Relaxed structures from a DFT study of Mg on Ru's site at the coherent twin boundary on (111) in Ru (Fm-3m)

They can include metastable forms and reference structures, such as a clean host or a free molecule. Learned potentials proposed many of the starting structures, and made any amorphous part.

A guest at one site (MgRu191), relaxed in r2SCAN:
192
Lattice="8.0305 -4.6364 0 0 9.2729 0 0 0 34.8831" pbc="T T T"
Ru 4.015 -2.318 0.041
Ru 6.659 -2.261 0.041
Mg 0 0 0.041
Ru 2.743 0 0.041
Ru 5.354 0 0.041
Ru 4.015 2.318 0.041
Ru 6.659 2.261 0.041
Ru 1.372 2.376 0.041
Ru 0 4.636 0.041
Ru 2.677 4.636 0.041
Ru 5.287 4.636 0.041
Ru 1.372 6.897 0.041
Ru 5.377 -3.105 2.214
Ru 4.005 -0.779 2.239
Ru 6.703 -0.778 2.239
Ru 2.653 1.532 2.214
Ru 5.353 1.557 2.239
Ru 1.328 3.858 2.239
Ru 4.025 3.857 2.239
Ru 0 6.209 2.214
Ru 2.677 6.194 2.239
Ru 1.376 -0.794 2.292
Ru 0 1.589 2.292
Ru 6.655 3.842 2.292
Ru 6.698 -3.867 4.406
Ru 2.677 -1.546 4.39
Ru 5.351 -1.54 4.41
Ru 1.332 0.769 4.406
Ru 4.021 0.772 4.41
Ru 6.689 0.768 4.41
Ru 0 3.091 4.39
Ru 2.679 3.096 4.41
Ru 5.353 3.091 4.39
Ru 1.342 5.404 4.41
Ru 4.009 5.409 4.41
Ru 0 7.734 4.406
Ru 4.023 -2.323 6.635
Ru 6.689 -2.318 6.636
Ru 0 0 6.633
Ru 2.679 0.003 6.636
Ru 5.354 0 6.615
Ru 1.342 2.319 6.636
Ru 4.008 2.314 6.635
Ru 6.693 2.315 6.636
Ru 0 4.645 6.635
Ru 2.677 4.636 6.615
Ru 5.352 4.639 6.636
Ru 1.337 6.952 6.636
Ru 5.354 -3.091 8.767
Ru 1.338 -0.773 8.769
Ru 4.016 -0.773 8.767
Ru 6.692 -0.772 8.767
Ru 0 1.545 8.769
Ru 2.677 1.545 8.767
Ru 5.353 1.545 8.767
Ru 1.339 3.865 8.767
Ru 4.014 3.864 8.767
Ru 6.692 3.864 8.769
Ru 0 6.182 8.767
Ru 2.677 6.181 8.767
Ru 4.013 -2.317 10.904
Ru 6.693 -2.317 10.904
Ru 0 0 10.906
Ru 2.677 -0.001 10.904
Ru 5.354 0 10.9
Ru 1.338 2.319 10.904
Ru 4.018 2.32 10.904
Ru 6.691 2.318 10.904
Ru 0 4.634 10.904
Ru 2.677 4.636 10.9
Ru 5.353 4.635 10.904
Ru 1.34 6.955 10.904
Ru 6.692 -3.863 13.129
Ru 2.676 -1.545 13.128
Ru 5.353 -1.546 13.128
Ru 1.339 0.773 13.129
Ru 4.015 0.774 13.128
Ru 6.693 0.772 13.128
Ru 0 3.09 13.128
Ru 2.678 3.09 13.128
Ru 5.354 3.091 13.128
Ru 1.338 5.409 13.128
Ru 4.015 5.41 13.128
Ru 0 7.727 13.129
Ru 5.353 -3.091 15.292
Ru 1.338 -0.773 15.293
Ru 4.015 -0.773 15.293
Ru 6.692 -0.773 15.293
Ru 0 1.545 15.293
Ru 2.677 1.546 15.292
Ru 5.354 1.545 15.293
Ru 1.339 3.864 15.293
Ru 4.015 3.864 15.293
Ru 6.692 3.864 15.293
Ru 0 6.182 15.292
Ru 2.677 6.182 15.293
Ru 4.015 -2.318 17.482
Ru 6.692 -2.318 17.482
Ru 0 0 17.482
Ru 2.677 0 17.482
Ru 5.354 0 17.482
Ru 1.338 2.318 17.482
Ru 4.015 2.318 17.482
Ru 6.692 2.318 17.482
Ru 0 4.636 17.482
Ru 2.677 4.636 17.482
Ru 5.354 4.636 17.482
Ru 1.338 6.955 17.482
Ru 6.692 -3.864 19.671
Ru 2.677 -1.546 19.673
Ru 5.354 -1.545 19.672
Ru 1.338 0.773 19.671
Ru 4.015 0.773 19.672
Ru 6.692 0.773 19.672
Ru 0 3.091 19.673
Ru 2.677 3.091 19.672
Ru 5.353 3.091 19.673
Ru 1.339 5.409 19.672
Ru 4.015 5.409 19.672
Ru 0 7.728 19.671
Ru 5.354 -3.091 21.837
Ru 1.339 -0.773 21.836
Ru 4.015 -0.774 21.836
Ru 6.693 -0.772 21.836
Ru 0 1.546 21.836
Ru 2.676 1.545 21.837
Ru 5.353 1.546 21.836
Ru 1.338 3.864 21.836
Ru 4.015 3.863 21.836
Ru 6.692 3.863 21.836
Ru 0 6.182 21.837
Ru 2.678 6.182 21.836
Ru 4.018 -2.32 24.061
Ru 6.691 -2.318 24.061
Ru 0 0 24.059
Ru 2.677 0.001 24.061
Ru 5.354 0 24.065
Ru 1.34 2.318 24.061
Ru 4.013 2.317 24.061
Ru 6.693 2.317 24.061
Ru 0 4.639 24.061
Ru 2.677 4.636 24.065
Ru 5.353 4.638 24.061
Ru 1.338 6.953 24.061
Ru 6.692 -3.864 26.195
Ru 2.677 -1.545 26.198
Ru 5.353 -1.545 26.197
Ru 1.338 0.773 26.195
Ru 4.016 0.773 26.197
Ru 6.692 0.772 26.197
Ru 0 3.091 26.198
Ru 2.677 3.092 26.197
Ru 5.354 3.091 26.198
Ru 1.339 5.408 26.197
Ru 4.014 5.409 26.197
Ru 0 7.728 26.195
Ru 4.008 -2.314 28.33
Ru 6.693 -2.315 28.329
Ru 0 0 28.331
Ru 2.679 -0.003 28.329
Ru 5.354 0 28.349
Ru 1.337 2.321 28.329
Ru 4.023 2.323 28.33
Ru 6.689 2.318 28.329
Ru 0 4.628 28.33
Ru 2.677 4.636 28.349
Ru 5.352 4.634 28.329
Ru 1.342 6.954 28.329
Ru 5.353 -3.091 30.575
Ru 1.332 -0.769 30.559
Ru 4.021 -0.772 30.555
Ru 6.689 -0.768 30.555
Ru 0 1.539 30.559
Ru 2.677 1.546 30.575
Ru 5.351 1.54 30.555
Ru 1.342 3.869 30.555
Ru 4.009 3.864 30.555
Ru 6.698 3.867 30.559
Ru 0 6.181 30.575
Ru 2.679 6.176 30.555
Ru 6.655 -3.842 32.673
Ru 5.353 -1.557 32.725
Ru 1.376 0.794 32.673
Ru 4.005 0.779 32.725
Ru 6.703 0.778 32.725
Ru 2.677 3.079 32.725
Ru 1.328 5.415 32.725
Ru 4.025 5.416 32.725
Ru 0 7.684 32.673
Ru 2.653 -1.532 32.751
Ru 0 3.064 32.751
Ru 5.377 3.105 32.751
